Relaxed structures from a DFT study of C on Si's site next to a vacancy of O in SiO2 (P3221)

They can include metastable forms, forms that only their symmetry keeps from distorting, and reference structures, such as a clean host or a free molecule. Many lattices were held, and may come from another functional. Learned potentials proposed many of the starting structures, and made any amorphous part.

A supercell with the defect (1 C, 47 O and 23 Si atoms, charge -2), relaxed in r2SCAN:
71
Lattice="0 -8.5203 -5.416 0 8.5203 -5.416 9.8384 0 -5.416" pbc="T T T"
O 8.277 0.66 -13.887
O 6.307 -1.069 -13.439
O 8.902 3.077 -13.28
Si 7.351 -0.051 -12.756
Si 9.78 4.243 -12.63
Si 9.833 -4.715 -12.403
O 6.408 0.993 -11.964
O 8.779 5.347 -12.016
O 8.304 -0.936 -11.792
O 8.909 -3.589 -11.605
O 5.797 3.544 -11.572
O 2.957 -0.622 -11.316
Si 6.306 2.182 -10.855
Si 8.711 -2.191 -10.846
Si 3.625 -1.992 -10.789
Si 8.691 6.415 -10.811
O 3.183 2.476 -10.601
O 7.833 2.41 -10.388
O 5.085 -1.694 -10.14
O 7.435 -5.846 -9.957
O 7.566 -2.412 -9.731
O 7.597 5.914 -9.742
O 2.728 -2.671 -9.627
O 5.476 1.787 -9.533
Si 3.842 2.061 -9.272
Si 8.698 -6.419 -9.137
Si 8.769 2 -9.139
Si 6.182 6.238 -9.065
Si 6.153 -2.157 -9.009
Si 1.321 -2.435 -8.853
O 3.35 0.669 -8.508
O 8.222 0.684 -8.374
O 5.683 -3.511 -8.287
O 8.886 3.316 -8.256
O 5.678 4.919 -8.303
O 3.865 -5.307 -7.994
O 3.774 3.154 -7.998
O 0.997 -3.699 -7.93
O 1.446 -1.105 -7.939
O 6.335 -1.029 -7.868
Si 2.413 0.05 -7.375
Si 4.765 -4.274 -7.18
Si 7.34 0.047 -7.187
Si 4.651 4.249 -7.236
O 1.454 1.181 -6.727
O 0.949 -7.332 -6.595
O 3.77 5.454 -6.589
O 3.798 -3.178 -6.497
O 6.411 1.145 -6.471
O 3.311 -0.597 -6.178
O 8.252 -0.694 -6.059
C 0.146 -6.286 -6.043
O 0.837 3.633 -6.014
O 5.491 3.57 -6.02
Si 1.345 2.195 -5.483
Si 3.731 -1.968 -5.443
Si 6.116 2.245 -5.339
O 5.199 -1.78 -4.817
O 2.771 2.418 -4.791
O 0.236 -1.741 -4.693
O 0.21 -6.385 -4.606
O 0.245 6.475 -4.6
O 0.356 1.577 -4.372
O 2.733 -2.304 -4.227
O 5.119 1.581 -4.244
Si 3.707 1.965 -3.556
Si 1.284 -2.156 -3.538
O 0.88 -3.586 -2.907
O 3.113 0.716 -2.748
O 1.277 -1.054 -2.377
Si 2.071 0.166 -1.613

A supercell with the defect (1 C, 47 O and 23 Si atoms, charge -2), relaxed in HSE06:
71
Lattice="0 -8.5203 -5.416 0 8.5203 -5.416 9.8384 0 -5.416" pbc="T T T"
O 8.317 0.677 -13.873
O 6.352 -1.056 -13.465
O 8.918 3.102 -13.306
Si 7.389 -0.053 -12.762
Si 9.801 4.244 -12.63
Si 9.831 -4.721 -12.398
O 6.444 0.969 -11.951
O 8.808 5.351 -12.02
O 8.334 -0.958 -11.814
O 8.913 -3.606 -11.588
O 5.807 3.512 -11.594
O 2.943 -0.633 -11.321
Si 6.313 2.165 -10.857
Si 8.697 -2.207 -10.848
Si 3.6 -2.001 -10.783
Si 8.677 6.406 -10.815
O 3.196 2.5 -10.595
O 7.827 2.413 -10.373
O 5.038 -1.692 -10.105
O 7.444 -5.87 -9.966
O 7.517 -2.414 -9.774
O 7.557 5.886 -9.791
O 2.679 -2.686 -9.649
O 5.472 1.773 -9.546
Si 3.849 2.072 -9.274
Si 8.718 -6.411 -9.146
Si 8.769 2.003 -9.134
Si 6.177 6.245 -9.068
Si 6.133 -2.157 -9.009
Si 1.298 -2.435 -8.841
O 3.339 0.69 -8.512
O 8.22 0.701 -8.355
O 5.686 -3.507 -8.273
O 8.907 3.323 -8.267
O 5.686 4.941 -8.28
O 3.867 -5.297 -8.004
O 1.452 -1.097 -7.951
O 3.799 3.162 -8.002
O 0.993 -3.683 -7.897
O 6.347 -1.03 -7.878
Si 2.418 0.052 -7.384
Si 4.772 -4.284 -7.176
Si 7.338 0.042 -7.185
Si 4.664 4.252 -7.228
O 1.46 1.165 -6.715
O 0.961 -7.32 -6.595
O 3.779 5.446 -6.573
O 3.818 -3.192 -6.479
O 6.407 1.129 -6.461
O 3.325 -0.61 -6.209
O 8.248 -0.703 -6.063
C 0.197 -6.258 -6.044
O 0.837 3.612 -6.015
O 5.504 3.56 -6.025
Si 1.34 2.179 -5.478
Si 3.724 -1.969 -5.449
Si 6.119 2.237 -5.339
O 5.168 -1.764 -4.787
O 2.759 2.402 -4.778
O 0.194 -1.757 -4.657
O 0.22 -6.37 -4.621
O 0.2 6.473 -4.56
O 0.343 1.564 -4.377
O 2.701 -2.289 -4.257
O 5.117 1.59 -4.244
Si 3.708 1.968 -3.552
Si 1.276 -2.147 -3.533
O 0.92 -3.576 -2.879
O 3.128 0.725 -2.731
O 1.281 -1.032 -2.391
Si 2.073 0.174 -1.613

A supercell with the defect (1 C, 47 O and 23 Si atoms, charge -2), relaxed in PBEsol:
71
Lattice="0 -8.5203 -5.416 0 8.5203 -5.416 9.8384 0 -5.416" pbc="T T T"
O 8.248 0.655 -13.917
O 6.282 -1.088 -13.408
O 8.884 3.066 -13.265
Si 7.333 -0.045 -12.756
Si 9.769 4.249 -12.633
Si 9.831 -4.725 -12.393
O 6.374 1.006 -11.978
O 8.757 5.358 -12.026
O 8.312 -0.902 -11.779
O 8.931 -3.566 -11.6
O 5.79 3.568 -11.553
O 2.972 -0.603 -11.285
Si 6.294 2.188 -10.85
Si 8.738 -2.163 -10.837
Si 3.639 -1.994 -10.793
Si 8.702 6.423 -10.805
O 3.19 2.382 -10.67
O 7.839 2.409 -10.405
O 5.122 -1.701 -10.173
O 7.44 -5.804 -9.983
O 7.607 -2.404 -9.699
O 7.631 5.911 -9.706
O 2.764 -2.682 -9.609
O 5.484 1.786 -9.507
Si 3.83 2.033 -9.298
Si 8.688 -6.412 -9.146
Si 8.762 2.004 -9.134
Si 6.189 6.231 -9.064
Si 6.168 -2.161 -9.01
Si 1.336 -2.453 -8.854
O 3.349 0.645 -8.507
O 8.223 0.665 -8.385
O 5.688 -3.526 -8.298
O 5.669 4.892 -8.332
O 8.844 3.323 -8.237
O 3.835 -5.294 -7.993
O 1.006 -3.74 -7.955
O 3.72 3.161 -8.045
O 1.433 -1.13 -7.91
O 6.316 -1.035 -7.851
Si 2.399 0.046 -7.363
Si 4.617 4.243 -7.266
Si 4.754 -4.266 -7.179
Si 7.334 0.047 -7.184
O 1.42 1.187 -6.743
O 0.883 -7.351 -6.596
O 3.744 5.465 -6.618
O 3.775 -3.164 -6.502
O 6.392 1.153 -6.483
O 3.301 -0.569 -6.142
C 0.157 -6.28 -6.023
O 8.25 -0.675 -6.038
O 5.448 3.57 -6.031
O 0.84 3.657 -6.008
Si 1.342 2.204 -5.486
Si 3.739 -1.955 -5.431
Si 6.107 2.257 -5.344
O 5.232 -1.769 -4.842
O 2.794 2.417 -4.824
O 0.276 -1.693 -4.7
O 0.227 -6.374 -4.595
O 0.281 6.485 -4.623
O 0.371 1.589 -4.347
O 2.767 -2.308 -4.187
O 5.139 1.578 -4.22
Si 3.706 1.968 -3.559
Si 1.299 -2.141 -3.52
O 0.867 -3.59 -2.931
O 3.101 0.715 -2.752
O 1.279 -1.059 -2.332
Si 2.075 0.186 -1.582

A supercell with the defect (1 C, 47 O and 23 Si atoms, charge -2), relaxed in RPBE:
71
Lattice="0 -8.5203 -5.416 0 8.5203 -5.416 9.8384 0 -5.416" pbc="T T T"
O 8.245 0.606 -13.919
O 6.26 -1.128 -13.393
O 8.917 3.012 -13.239
Si 7.297 -0.054 -12.752
Si 9.78 4.234 -12.64
Si 9.796 -4.721 -12.406
O 6.315 1.02 -12.02
O 8.753 5.352 -12.05
O 8.266 -0.869 -11.724
O 8.874 -3.547 -11.641
O 5.805 3.596 -11.535
O 3.005 -0.575 -11.31
Si 6.269 2.182 -10.855
Si 8.717 -2.161 -10.829
Si 3.662 -1.967 -10.785
Si 8.702 6.412 -10.813
O 3.164 2.699 -10.525
O 7.827 2.367 -10.418
O 5.153 -1.673 -10.173
O 7.486 -5.805 -9.965
O 7.646 5.882 -9.697
O 2.781 -2.65 -9.594
O 7.63 -2.424 -9.645
O 5.438 1.747 -9.529
Si 3.801 2.1 -9.244
Si 8.72 -6.458 -9.134
Si 8.741 1.985 -9.127
Si 6.188 6.203 -9.074
Si 6.167 -2.177 -8.989
Si 1.33 -2.455 -8.858
O 3.251 0.657 -8.574
O 8.225 0.61 -8.412
O 5.653 4.852 -8.362
O 5.659 -3.563 -8.324
O 8.756 3.304 -8.211
O 0.99 -3.778 -8.001
O 3.834 -5.376 -7.936
O 1.39 -1.15 -7.874
O 3.758 3.085 -7.866
O 6.289 -1.056 -7.811
Si 2.367 0.051 -7.373
Si 4.736 -4.286 -7.169
Si 7.328 0.043 -7.182
Si 4.653 4.25 -7.213
O 1.387 1.184 -6.721
O 1.085 -7.243 -6.633
O 3.759 5.485 -6.611
O 3.753 -3.149 -6.543
O 6.407 1.201 -6.52
O 3.321 -0.546 -6.169
C 0.12 -6.349 -6.056
O 8.242 -0.672 -6.022
O 0.863 3.685 -5.994
O 5.537 3.655 -5.969
Si 3.747 -1.946 -5.456
Si 1.35 2.22 -5.47
Si 6.15 2.283 -5.341
O 5.253 -1.776 -4.871
O 2.816 2.43 -4.824
O 0.293 -1.711 -4.74
O 0.252 -6.441 -4.603
O 0.294 6.496 -4.646
O 0.383 1.622 -4.31
O 2.787 -2.301 -4.195
O 5.174 1.572 -4.236
Si 1.302 -2.175 -3.551
Si 3.73 1.932 -3.571
O 0.871 -3.635 -2.971
O 3.137 0.618 -2.836
O 1.244 -1.104 -2.336
Si 2.094 0.138 -1.649
